Relaxed structures from a DFT study of the gas-phase reaction MoO2Br2 + Si(OSiH3)3 → MoO2Br + SiBr(OSiH3)3; second reactant: a molecular model of an E′ centre, surface modeled: silica

They can include metastable forms and fragments. Learned potentials proposed many of the starting structures.

The products' complex (2 Br, 9 H, 1 Mo, 5 O and 4 Si atoms, doublet), relaxed in ωB97X-D3(BJ):
21
pbc="F F F"
Mo -1.459 0.669 2.242
Br 1.444 2.235 -0.064
Br -2.894 -1.288 1.821
O -0.984 0.862 3.843
O -1.947 2.049 1.392
Si -2.243 1.673 -1.565
H -1.814 3.055 -1.269
H -3.483 1.286 -0.866
H -2.417 1.508 -3.03
O -1.029 0.609 -1.147
Si 0.358 0.379 -0.418
O 1.285 -0.702 -1.157
Si 2.835 -0.814 -1.743
H 2.994 -2.191 -2.258
H 3.79 -0.558 -0.639
H 3.019 0.181 -2.824
O 0.049 -0.302 1.085
Si 0.52 -1.882 1.552
H 0.104 -1.99 2.961
H 1.993 -1.912 1.422
H -0.121 -2.866 0.662

The reactants' complex (2 Br, 9 H, 1 Mo, 5 O and 4 Si atoms, doublet), relaxed in ωB97X-D3(BJ):
21
pbc="F F F"
Mo 1.643 0.705 -1.231
Br 2.588 1.921 0.621
Br 2.39 -1.492 -1.903
O -0.009 0.89 -1.35
O 2.236 1.595 -2.49
Si -2.073 -1.413 -1.401
H -2.703 -0.236 -2.041
H -3.03 -2.545 -1.382
H -0.849 -1.812 -2.135
O -1.702 -1.064 0.169
Si -0.67 -0.47 1.259
O -0.879 1.114 1.504
Si -1.592 2.461 0.865
H -2.6 2.07 -0.149
H -2.252 3.188 1.976
H -0.551 3.321 0.257
O 0.908 -0.714 0.74
Si 2.05 -1.682 1.505
H 3.389 -1.195 1.126
H 1.849 -1.554 2.968
H 1.856 -3.09 1.091

The products' complex (2 Br, 9 H, 1 Mo, 5 O and 4 Si atoms, doublet), relaxed in ωB97X-D3(BJ):
21
pbc="F F F"
Mo 0.109 0.821 2.072
Br -0.262 2.499 0.3
Br 0.729 -3.138 -0.49
O 1.531 1.149 2.917
O -1.268 0.644 3.032
Si -2.593 -0.876 0.747
H -3.202 0.464 0.737
H -2.886 -1.647 1.969
H -2.976 -1.644 -0.464
O -0.92 -0.697 0.634
Si 0.333 -1.004 -0.37
O 1.477 -0.265 0.529
Si 3.116 0.134 0.51
H 3.647 -0.483 -0.731
H 3.23 1.602 0.463
H 3.741 -0.464 1.702
O 0.155 -0.406 -1.833
Si -0.79 0.628 -2.73
H -1.044 -0.059 -4.018
H -2.068 0.85 -2.017
H -0.06 1.891 -2.957

The reactants' complex (2 Br, 9 H, 1 Mo, 5 O and 4 Si atoms, doublet), relaxed in ωB97X-D3(BJ):
21
pbc="F F F"
Mo 1.59 -1.88 0.369
Br 1.343 0.121 1.748
Br -0.012 -3.509 -0.429
O 2.727 -1.612 -0.811
O 2.375 -2.816 1.484
Si 1.036 -0.024 -2.523
H 2.268 0.718 -2.198
H 0.095 0.857 -3.262
H 1.303 -1.254 -3.294
O 0.241 -0.443 -1.096
Si -1.297 0.044 -0.633
O -1.265 1.62 -0.255
Si -0.268 2.924 -0.073
H -0.059 3.188 1.369
H 1.031 2.652 -0.738
H -0.923 4.089 -0.713
O -1.689 -0.861 0.644
Si -2.044 -0.929 2.255
H -1.859 0.403 2.878
H -3.454 -1.364 2.399
H -1.14 -1.925 2.879
